Relaxed structures: Im-3m Li(111) on Pnma Ni2Si(101)

6 cells of Li(111) on 4 of Ni2Si(101), with [1-21] along [10-1]; the film is strained by +0.5% and +0.4% in the plane and −0.1% along its normal. The learned potential PET-MAD placed the film on the substrate, for up to three pairs of terminations. DFT then relaxed up to 6 Å on each side of the interface, with the rest of the substrate held and the rest of the film rigid, and the same atoms of each slab alone.

The interface (Li72Ni96Si48), relaxed in r2SCAN+rVV10:
216
Lattice="0 8.5488 0 -14.7919 0 0 0 0 35.84" pbc="T T F"
Si -13.866 2.954 6.613
Si -10.168 2.954 6.613
Si -6.47 2.954 6.613
Si -2.772 2.954 6.613
Ni -12.016 1.335 6.894
Ni -8.318 1.335 6.894
Ni -4.62 1.335 6.894
Ni -0.923 1.335 6.894
Ni -13.867 5.243 7.211
Ni -10.169 5.243 7.211
Ni -6.471 5.243 7.211
Ni -2.773 5.243 7.211
Ni -12.014 7.258 7.181
Ni -8.316 7.258 7.181
Ni -4.618 7.258 7.181
Ni -0.92 7.258 7.181
Si -13.863 8.526 7.237
Si -10.165 8.526 7.237
Si -6.467 8.526 7.237
Si -2.769 8.526 7.237
Ni -12.018 3.58 7.749
Ni -8.32 3.58 7.749
Ni -4.622 3.58 7.749
Ni -0.924 3.58 7.749
Ni -13.868 1.874 8.646
Ni -10.17 1.874 8.646
Ni -6.472 1.874 8.646
Ni -2.774 1.874 8.646
Si -12.017 5.613 8.696
Si -8.319 5.613 8.696
Si -4.621 5.613 8.696
Si -0.923 5.613 8.696
Ni -13.866 6.948 9.009
Ni -10.168 6.948 9.009
Ni -6.471 6.948 9.009
Ni -2.772 6.948 9.009
Ni -12.019 0.247 9.121
Ni -8.321 0.247 9.121
Ni -4.623 0.247 9.121
Ni -0.925 0.247 9.121
Ni -13.866 4.3 9.495
Ni -10.168 4.3 9.495
Ni -6.47 4.3 9.495
Ni -2.772 4.3 9.495
Si -12.018 2.557 9.803
Si -8.32 2.557 9.803
Si -4.622 2.557 9.803
Si -0.924 2.557 9.803
Si -13.867 0.142 10.486
Si -10.169 0.142 10.486
Si -6.471 0.142 10.486
Si -2.773 0.142 10.486
Ni -12.019 6.946 10.768
Ni -8.321 6.946 10.768
Ni -4.623 6.946 10.768
Ni -0.925 6.946 10.768
Ni -13.869 2.444 11.169
Ni -10.171 2.444 11.169
Ni -6.473 2.444 11.169
Ni -2.775 2.444 11.169
Ni -12.018 4.376 11.206
Ni -8.32 4.376 11.206
Ni -4.622 4.376 11.206
Ni -0.924 4.376 11.206
Si -13.867 5.721 11.377
Si -10.169 5.721 11.377
Si -6.471 5.721 11.377
Si -2.773 5.721 11.377
Ni -12.018 0.786 11.672
Ni -8.32 0.786 11.672
Ni -4.622 0.786 11.672
Ni -0.924 0.786 11.672
Ni -13.861 7.714 12.563
Ni -10.169 7.719 12.559
Ni -6.475 7.714 12.563
Ni -2.771 7.719 12.563
Si -12.011 2.772 12.845
Si -8.325 2.772 12.844
Si -4.625 2.769 12.848
Si -0.918 2.769 12.848
Ni -13.859 4.15 13.031
Ni -10.169 4.146 13.027
Ni -6.476 4.149 13.033
Ni -2.771 4.147 13.017
Ni -12 6.063 13.114
Ni -8.338 6.063 13.111
Ni -4.617 6.071 13.1
Ni -0.922 6.072 13.101
Ni -13.851 1.577 13.55
Ni -6.484 1.577 13.546
Ni -2.771 1.58 13.544
Ni -10.168 1.576 13.571
Si -12.01 8.365 13.77
Si -8.327 8.363 13.769
Si -4.619 8.372 13.764
Si -0.922 8.373 13.765
Si -13.858 5.923 14.461
Si -10.169 5.864 14.515
Si -6.475 5.93 14.453
Si -2.77 5.898 14.466
Ni -4.609 4.136 14.73
Ni -0.928 4.135 14.732
Ni -12.007 4.109 14.76
Ni -8.33 4.112 14.758
Ni -13.869 8.19 15.149
Ni -6.462 8.195 15.144
Ni -10.17 8.162 15.168
Ni -2.77 8.199 15.163
Ni -12.011 1.471 15.318
Ni -8.324 1.466 15.317
Ni -4.61 1.537 15.261
Ni -0.93 1.538 15.262
Si -13.853 2.826 15.618
Si -10.165 2.833 15.641
Si -6.479 2.825 15.607
Si -2.771 2.857 15.658
Ni -12.011 6.55 15.682
Ni -4.611 6.549 15.654
Ni -0.928 6.547 15.657
Ni -8.323 6.559 15.671
Ni -6.467 4.903 16.438
Ni -13.861 4.902 16.451
Ni -10.167 4.877 16.548
Ni -2.771 4.939 16.504
Si -4.601 8.502 16.897
Si -0.937 8.502 16.894
Si -12.02 8.466 17.046
Ni -12.033 3.193 17.11
Ni -8.288 3.192 17.098
Ni -4.646 3.259 17.052
Ni -0.9 3.257 17.053
Si -8.312 8.468 17.055
Ni -13.884 1.222 17.193
Ni -10.168 1.206 17.176
Ni -6.446 1.223 17.187
Ni -2.768 1.266 17.27
Ni -13.865 7.128 17.429
Ni -6.465 7.13 17.415
Ni -10.166 7.146 17.537
Ni -2.77 7.221 17.51
Si -12.021 5.443 17.742
Si -8.306 5.448 17.716
Si -4.627 5.49 17.74
Si -0.913 5.489 17.741
Li -2.775 3.535 18.667
Li -13.846 3.803 18.691
Li -6.499 3.835 18.699
Li -10.134 3.23 18.758
Li -4.796 1.767 19.047
Li -0.729 1.769 19.06
Li -4.919 7.609 19.208
Li -0.631 7.626 19.205
Li -12.549 1.47 19.314
Li -10.128 0.298 19.383
Li -7.697 1.432 19.355
Li -10.129 5.703 19.645
Li -2.758 5.958 19.591
Li -12.525 7.212 19.595
Li -7.741 7.158 19.611
Li -2.764 0.396 20.085
Li -5.213 5.269 20.525
Li -0.21 5.348 20.495
Li -12.117 4.083 20.977
Li -8.129 4.002 21.079
Li -2.614 3.474 21.5
Li -10.108 7.634 21.721
Li -5.342 8.269 21.724
Li -0.013 8.344 21.681
Li -10.187 2.13 21.901
Li -14.615 2.629 22.015
Li -5.425 2.589 22.019
Li -2.66 6.653 22.25
Li -12.657 6.485 22.402
Li -7.527 6.474 22.41
Li -7.779 0.926 22.991
Li -12.419 0.875 23.132
Li -2.651 0.954 23.134
Li -10.097 5.016 23.164
Li -5.047 5.219 23.369
Li -0.279 5.219 23.367
Li -12.527 3.747 24.382
Li -7.596 3.747 24.382
Li -2.666 3.747 24.382
Li -10.062 8.022 24.382
Li -5.131 8.022 24.382
Li -0.201 8.022 24.382
Li -10.056 2.325 25.253
Li -5.126 2.325 25.253
Li -0.195 2.325 25.253
Li -12.522 6.599 25.253
Li -7.591 6.599 25.253
Li -2.66 6.599 25.253
Li -12.52 0.904 26.382
Li -7.59 0.904 26.382
Li -2.659 0.904 26.382
Li -10.055 5.178 26.382
Li -5.124 5.178 26.382
Li -0.194 5.178 26.382
Li -12.522 3.752 27.413
Li -7.591 3.752 27.413
Li -2.66 3.752 27.413
Li -10.056 8.027 27.413
Li -5.126 8.027 27.413
Li -0.195 8.027 27.413
Li -10.054 2.333 28.067
Li -5.123 2.333 28.067
Li -0.193 2.333 28.067
Li -12.519 6.608 28.067
Li -7.589 6.608 28.067
Li -2.658 6.608 28.067
Li -12.519 0.908 29.396
Li -7.588 0.908 29.396
Li -2.657 0.908 29.396
Li -10.053 5.182 29.396
Li -5.123 5.182 29.396
Li -0.192 5.182 29.396

The strained slab of Im-3m Li(111) alone (Li72), relaxed in r2SCAN+rVV10:
72
Lattice="0 8.5488 0 -14.7919 0 0 0 0 25.6" pbc="T T F"
Li -12.515 3.79 7.241
Li -7.569 3.782 7.244
Li -2.661 3.765 7.236
Li -0.2 8.048 7.239
Li -10.048 8.075 7.242
Li -5.103 8.061 7.243
Li -5.113 2.35 8.491
Li -10.047 2.372 8.48
Li -0.186 2.35 8.471
Li -12.509 6.639 8.475
Li -7.576 6.634 8.472
Li -2.651 6.611 8.478
Li -12.511 0.938 9.181
Li -7.584 0.934 9.178
Li -2.645 0.916 9.182
Li -10.042 5.218 9.185
Li -5.116 5.201 9.185
Li -0.178 5.201 9.175
Li -2.64 3.772 10.247
Li -12.507 3.785 10.251
Li -7.578 3.777 10.254
Li -0.179 8.047 10.251
Li -10.045 8.064 10.251
Li -5.117 8.053 10.254
Li -5.1 2.35 11.297
Li -0.176 2.345 11.287
Li -10.044 2.351 11.293
Li -12.501 6.624 11.29
Li -7.585 6.622 11.288
Li -2.648 6.614 11.29
Li -12.505 0.922 12.211
Li -7.571 0.925 12.207
Li -2.638 0.917 12.21
Li -10.041 5.196 12.214
Li -5.114 5.197 12.209
Li -0.176 5.196 12.207
Li -12.502 3.777 13.326
Li -7.572 3.777 13.326
Li -2.641 3.777 13.326
Li -10.037 8.051 13.326
Li -5.106 8.051 13.326
Li -0.176 8.051 13.326
Li -10.032 2.354 14.197
Li -5.101 2.354 14.197
Li -0.17 2.354 14.197
Li -12.497 6.629 14.197
Li -7.566 6.629 14.197
Li -2.636 6.629 14.197
Li -12.496 0.933 15.326
Li -7.565 0.933 15.326
Li -2.634 0.933 15.326
Li -10.03 5.207 15.326
Li -5.1 5.207 15.326
Li -0.169 5.207 15.326
Li -12.497 3.781 16.356
Li -7.566 3.781 16.356
Li -2.636 3.781 16.356
Li -10.032 8.056 16.356
Li -5.101 8.056 16.356
Li -0.171 8.056 16.356
Li -10.029 2.363 17.011
Li -5.099 2.363 17.011
Li -0.168 2.363 17.011
Li -12.495 6.637 17.011
Li -7.564 6.637 17.011
Li -2.633 6.637 17.011
Li -12.494 0.937 18.339
Li -7.563 0.937 18.339
Li -2.633 0.937 18.339
Li -10.029 5.212 18.339
Li -5.098 5.212 18.339
Li -0.167 5.212 18.339

The interface (Li72Ni96Si48), relaxed in r2SCAN+rVV10:
216
Lattice="0 8.5488 0 -14.7919 0 0 0 0 35.84" pbc="T T F"
Ni -13.865 1.71 6.756
Ni -10.168 1.71 6.756
Ni -6.47 1.71 6.756
Ni -2.772 1.71 6.756
Si -12.018 5.544 6.97
Si -8.32 5.544 6.97
Si -4.622 5.544 6.97
Si -0.924 5.544 6.97
Ni -12.016 0.118 7.078
Ni -8.318 0.118 7.078
Ni -4.62 0.118 7.078
Ni -0.922 0.118 7.078
Ni -13.867 6.783 7.136
Ni -10.169 6.783 7.136
Ni -6.471 6.783 7.136
Ni -2.773 6.783 7.136
Ni -13.867 4.254 7.38
Ni -10.169 4.254 7.38
Ni -6.471 4.254 7.38
Ni -2.773 4.254 7.38
Si -12.016 2.715 7.467
Si -8.318 2.715 7.467
Si -4.62 2.715 7.467
Si -0.922 2.715 7.467
Si -13.866 0.128 8.402
Si -10.168 0.128 8.402
Si -6.47 0.128 8.402
Si -2.772 0.128 8.402
Ni -12.018 6.991 8.86
Ni -8.32 6.991 8.86
Ni -4.622 6.991 8.86
Ni -0.924 6.991 8.86
Ni -13.867 2.457 9.108
Ni -10.169 2.457 9.108
Ni -6.471 2.457 9.108
Ni -2.773 2.457 9.108
Ni -12.018 4.326 9.158
Ni -8.32 4.326 9.158
Ni -4.622 4.326 9.158
Ni -0.924 4.326 9.158
Si -13.866 5.678 9.306
Si -10.168 5.678 9.306
Si -6.47 5.678 9.306
Si -2.772 5.678 9.306
Ni -12.018 0.793 9.649
Ni -8.32 0.793 9.649
Ni -4.622 0.793 9.649
Ni -0.924 0.793 9.649
Ni -13.868 7.662 10.51
Ni -10.17 7.662 10.51
Ni -6.472 7.662 10.51
Ni -2.774 7.662 10.51
Si -12.018 2.738 10.812
Si -8.32 2.738 10.812
Si -4.622 2.738 10.812
Si -0.924 2.738 10.812
Ni -13.867 4.089 11
Ni -10.169 4.089 11
Ni -6.471 4.089 11
Ni -2.773 4.089 11
Ni -12.02 5.996 11.085
Ni -8.322 5.996 11.085
Ni -4.624 5.996 11.085
Ni -0.926 5.996 11.085
Ni -13.868 1.487 11.421
Ni -10.17 1.487 11.421
Ni -6.472 1.487 11.421
Ni -2.774 1.487 11.421
Si -12.018 8.341 11.688
Si -8.32 8.341 11.688
Si -4.622 8.341 11.688
Si -0.924 8.341 11.688
Si -10.172 5.848 12.483
Si -2.773 5.848 12.484
Si -13.868 5.864 12.486
Si -6.472 5.866 12.48
Ni -12.016 4.123 12.729
Ni -8.323 4.115 12.733
Ni -4.621 4.115 12.733
Ni -0.927 4.123 12.729
Ni -10.173 8.145 13.069
Ni -2.771 8.145 13.069
Ni -13.868 8.159 13.065
Ni -6.472 8.152 13.069
Ni -12.015 1.537 13.161
Ni -8.323 1.522 13.168
Ni -4.62 1.523 13.168
Ni -0.928 1.537 13.161
Si -13.868 2.881 13.37
Si -10.164 2.877 13.385
Si -6.472 2.86 13.366
Si -2.779 2.877 13.384
Ni -12.012 6.493 13.709
Ni -8.331 6.493 13.698
Ni -4.613 6.493 13.698
Ni -0.932 6.493 13.709
Ni -10.162 4.847 14.548
Ni -6.472 4.83 14.506
Ni -2.783 4.847 14.549
Ni -13.868 4.861 14.548
Si -12.016 8.52 14.84
Si -0.929 8.52 14.841
Si -8.315 8.492 14.862
Si -4.629 8.492 14.861
Ni -10.152 1.292 15.026
Ni -6.472 1.285 15.046
Ni -2.793 1.293 15.024
Ni -12.033 3.211 15.046
Ni -0.912 3.21 15.046
Ni -13.869 1.313 15.058
Ni -8.279 3.179 15.071
Ni -4.666 3.179 15.072
Ni -13.868 7.236 15.328
Ni -6.472 7.172 15.328
Ni -10.166 7.257 15.388
Ni -2.779 7.258 15.39
Si -8.287 5.446 15.798
Si -4.658 5.445 15.799
Si -12.033 5.467 15.826
Si -0.912 5.466 15.826
Si -10.178 3.113 16.469
Si -2.768 3.112 16.471
Si -13.869 3.152 16.517
Si -6.472 2.963 16.669
Ni -11.912 1.381 16.814
Ni -1.036 1.38 16.816
Ni -8.408 1.309 16.873
Ni -4.534 1.307 16.872
Ni -12.084 7.413 17.018
Ni -0.86 7.413 17.017
Si -6.472 0.106 17.099
Ni -10.147 5.47 17.074
Ni -2.798 5.471 17.075
Ni -8.269 7.314 17.114
Ni -4.677 7.313 17.114
Si -13.869 0.191 17.235
Ni -6.473 5.436 17.165
Ni -13.869 5.56 17.182
Ni -8.333 3.802 17.538
Ni -4.612 3.8 17.54
Si -10.171 8.395 17.505
Si -2.774 8.388 17.514
Ni -12.012 3.839 17.566
Ni -0.934 3.839 17.566
Li -13.866 2.204 18.761
Li -9.988 2.259 18.754
Li -2.961 2.252 18.755
Li -11.544 6.073 18.886
Li -1.407 6.08 18.888
Li -6.476 1.803 18.971
Li -6.476 7.056 18.968
Li -8.849 5.661 19.193
Li -4.105 5.664 19.19
Li -11.959 0.542 19.255
Li -0.987 0.545 19.258
Li -13.871 7.23 19.329
Li -13.875 4.547 19.372
Li -6.478 4.279 19.451
Li -8.717 8.535 19.694
Li -4.236 8.536 19.697
Li -11.365 3.865 20.286
Li -1.601 3.873 20.279
Li -8.499 2.88 21.117
Li -4.46 2.889 21.113
Li -11.359 7.095 21.429
Li -1.61 7.099 21.427
Li -13.884 2.312 21.471
Li -6.489 6.594 21.537
Li -6.475 0.947 21.964
Li -11.082 1.418 22.035
Li -1.892 1.42 22.034
Li -13.88 5.398 22.044
Li -9.05 5.483 22.18
Li -3.924 5.493 22.177
Li -13.879 8.305 22.838
Li -8.899 8.325 23.045
Li -6.482 3.978 23.113
Li -4.065 8.324 23.055
Li -11.469 4.117 23.201
Li -1.504 4.121 23.196
Li -13.88 2.645 24.25
Li -8.95 2.645 24.25
Li -4.019 2.645 24.25
Li -11.415 6.919 24.25
Li -6.484 6.919 24.25
Li -1.554 6.919 24.25
Li -11.41 1.222 25.121
Li -6.479 1.222 25.121
Li -1.548 1.222 25.121
Li -13.875 5.497 25.121
Li -8.944 5.497 25.121
Li -4.014 5.497 25.121
Li -11.408 4.075 26.251
Li -6.478 4.075 26.251
Li -1.547 4.075 26.251
Li -13.874 8.35 26.251
Li -8.943 8.35 26.251
Li -4.012 8.35 26.251
Li -13.875 2.649 27.281
Li -8.944 2.649 27.281
Li -4.014 2.649 27.281
Li -11.41 6.924 27.281
Li -6.479 6.924 27.281
Li -1.548 6.924 27.281
Li -11.407 1.23 27.936
Li -6.477 1.23 27.936
Li -1.546 1.23 27.936
Li -13.873 5.505 27.936
Li -8.942 5.505 27.936
Li -4.011 5.505 27.936
Li -11.407 4.08 29.264
Li -6.476 4.08 29.264
Li -1.545 4.08 29.264
Li -13.872 8.354 29.264
Li -8.941 8.354 29.264
Li -4.011 8.354 29.264

The interface (Li72Ni96Si48), relaxed in r2SCAN+rVV10:
216
Lattice="0 8.5488 0 -14.7919 0 0 0 0 35.84" pbc="T T F"
Ni -12.019 3.513 6.562
Ni -8.321 3.513 6.562
Ni -4.623 3.513 6.562
Ni -0.925 3.513 6.562
Ni -13.865 1.841 7.232
Ni -10.167 1.841 7.232
Ni -6.469 1.841 7.232
Ni -2.771 1.841 7.232
Si -12.018 5.562 7.522
Si -8.32 5.562 7.522
Si -4.622 5.562 7.522
Si -0.924 5.562 7.522
Ni -12.017 0.141 7.631
Ni -8.319 0.141 7.631
Ni -4.621 0.141 7.631
Ni -0.923 0.141 7.631
Ni -13.867 6.814 7.736
Ni -10.169 6.814 7.736
Ni -6.471 6.814 7.736
Ni -2.773 6.814 7.736
Ni -13.867 4.253 7.997
Ni -10.169 4.253 7.997
Ni -6.471 4.253 7.997
Ni -2.773 4.253 7.997
Si -12.016 2.387 8.399
Si -8.318 2.387 8.399
Si -4.62 2.387 8.399
Si -0.922 2.387 8.399
Si -13.866 0.18 8.953
Si -10.168 0.18 8.953
Si -6.47 0.18 8.953
Si -2.772 0.18 8.953
Ni -12.019 6.994 9.429
Ni -8.321 6.994 9.429
Ni -4.623 6.994 9.429
Ni -0.925 6.994 9.429
Ni -13.867 2.462 9.775
Ni -10.169 2.462 9.775
Ni -6.471 2.462 9.775
Ni -2.773 2.462 9.775
Ni -12.018 4.328 9.752
Ni -8.32 4.328 9.752
Ni -4.622 4.328 9.752
Ni -0.924 4.328 9.752
Si -13.866 5.694 9.912
Si -10.168 5.694 9.912
Si -6.47 5.694 9.912
Si -2.772 5.694 9.912
Ni -12.017 0.793 10.261
Ni -8.319 0.793 10.261
Ni -4.622 0.793 10.261
Ni -0.923 0.793 10.261
Ni -13.868 7.696 11.092
Ni -10.17 7.696 11.092
Ni -6.472 7.696 11.092
Ni -2.774 7.696 11.092
Si -12.017 2.76 11.45
Si -8.32 2.76 11.45
Si -4.622 2.76 11.45
Si -0.924 2.76 11.45
Ni -13.867 4.123 11.615
Ni -10.169 4.123 11.615
Ni -6.471 4.123 11.615
Ni -2.773 4.123 11.615
Ni -12.02 6.021 11.691
Ni -8.322 6.021 11.691
Ni -4.624 6.021 11.691
Ni -0.926 6.021 11.691
Ni -13.867 1.52 12.039
Ni -10.169 1.52 12.039
Ni -6.471 1.52 12.039
Ni -2.773 1.52 12.039
Si -12.018 8.341 12.316
Si -8.32 8.341 12.316
Si -4.622 8.341 12.316
Si -0.924 8.341 12.316
Si -13.86 5.897 13.077
Si -10.174 5.888 13.088
Si -6.479 5.902 13.077
Si -2.774 5.898 13.068
Ni -4.618 4.161 13.348
Ni -12.022 4.159 13.361
Ni -8.323 4.163 13.361
Ni -0.922 4.155 13.353
Ni -13.863 8.18 13.69
Ni -10.174 8.185 13.699
Ni -6.471 8.189 13.678
Ni -2.774 8.18 13.683
Ni -12.019 1.552 13.789
Ni -8.323 1.561 13.787
Ni -4.619 1.572 13.779
Ni -0.926 1.557 13.794
Si -13.873 2.901 13.999
Si -10.172 2.92 13.977
Si -6.469 2.916 13.986
Si -2.768 2.914 14
Ni -12.013 6.547 14.303
Ni -4.625 6.545 14.271
Ni -0.921 6.545 14.266
Ni -8.332 6.559 14.286
Ni -13.869 4.886 15.114
Ni -6.463 4.892 15.117
Ni -2.771 4.892 15.102
Ni -10.179 4.886 15.156
Si -4.629 8.524 15.428
Si -12.007 8.52 15.503
Si -8.34 8.542 15.491
Si -0.921 8.505 15.457
Ni -13.841 1.279 15.62
Ni -10.18 1.348 15.597
Ni -6.492 1.304 15.611
Ni -2.777 1.293 15.612
Ni -12.059 3.251 15.711
Ni -8.289 3.264 15.711
Ni -4.614 3.297 15.695
Ni -0.92 3.291 15.717
Ni -13.884 7.229 16.012
Ni -6.481 7.246 15.966
Ni -2.768 7.225 15.983
Ni -10.168 7.313 16.049
Si -12.042 5.527 16.387
Si -8.314 5.549 16.362
Si -4.606 5.565 16.375
Si -0.924 5.567 16.36
Si -10.182 3.169 17.082
Si -13.833 2.965 17.2
Si -6.474 3.031 17.157
Si -2.785 2.988 17.205
Ni -0.911 1.46 17.325
Ni -4.641 1.504 17.356
Ni -11.847 1.419 17.473
Ni -8.528 1.436 17.464
Ni -2.727 5.299 17.645
Ni -4.678 7.505 17.609
Ni -13.919 5.267 17.675
Ni -6.464 5.333 17.654
Ni -10.166 5.48 17.672
Ni -12.104 7.355 17.732
Ni -8.215 7.403 17.694
Si -2.773 0.166 17.783
Si -6.519 0.343 17.842
Ni -0.92 7.402 17.766
Si -13.852 0.256 17.852
Si -10.168 8.241 18.357
Li -8.336 3.947 18.561
Li -11.996 3.984 18.639
Li -4.578 3.975 18.6
Li -0.961 3.671 18.677
Li -10.182 2.197 19.469
Li -6.214 7.046 19.462
Li -6.526 2.3 19.626
Li -13.831 6.944 19.571
Li -3.354 6.874 19.577
Li -1.124 0.735 19.659
Li -13.733 2.253 19.705
Li -4.043 1.123 19.848
Li -8.729 6.192 19.763
Li -12.142 0.361 19.883
Li -8.245 0.41 19.909
Li -1.155 5.747 19.864
Li -11.26 6.109 19.98
Li -6.037 4.937 20.704
Li -3.128 3.928 21.056
Li -13.615 4.517 21.287
Li -8.558 3.736 21.589
Li -10.299 8.386 21.643
Li -5.911 8.481 21.711
Li -0.955 7.934 21.78
Li -0.879 2.56 22.211
Li -11.232 2.782 22.152
Li -5.687 2.706 22.437
Li -3.589 6.732 22.376
Li -13.06 7.074 22.446
Li -8.052 6.732 22.467
Li -13.338 1.238 23.033
Li -3.301 1.137 23.097
Li -8.278 1.271 23.218
Li -10.725 5.533 23.202
Li -0.925 5.427 23.262
Li -5.821 5.448 23.533
Li -13.229 4.093 24.462
Li -8.298 4.093 24.462
Li -3.368 4.093 24.462
Li -10.764 8.368 24.462
Li -5.833 8.368 24.462
Li -0.902 8.368 24.462
Li -10.758 2.671 25.333
Li -5.828 2.671 25.333
Li -0.897 2.671 25.333
Li -13.223 6.945 25.333
Li -8.293 6.945 25.333
Li -3.362 6.945 25.333
Li -13.222 1.25 26.463
Li -8.291 1.25 26.463
Li -3.361 1.25 26.463
Li -10.757 5.524 26.463
Li -5.826 5.524 26.463
Li -0.895 5.524 26.463
Li -13.224 4.098 27.493
Li -8.293 4.098 27.493
Li -3.362 4.098 27.493
Li -10.758 8.373 27.493
Li -5.828 8.373 27.493
Li -0.897 8.373 27.493
Li -10.756 2.679 28.148
Li -5.825 2.679 28.148
Li -0.895 2.679 28.148
Li -13.221 6.954 28.148
Li -8.291 6.954 28.148
Li -3.36 6.954 28.148
Li -13.22 1.254 29.476
Li -8.29 1.254 29.476
Li -3.359 1.254 29.476
Li -10.755 5.528 29.476
Li -5.824 5.528 29.476
Li -0.894 5.528 29.476
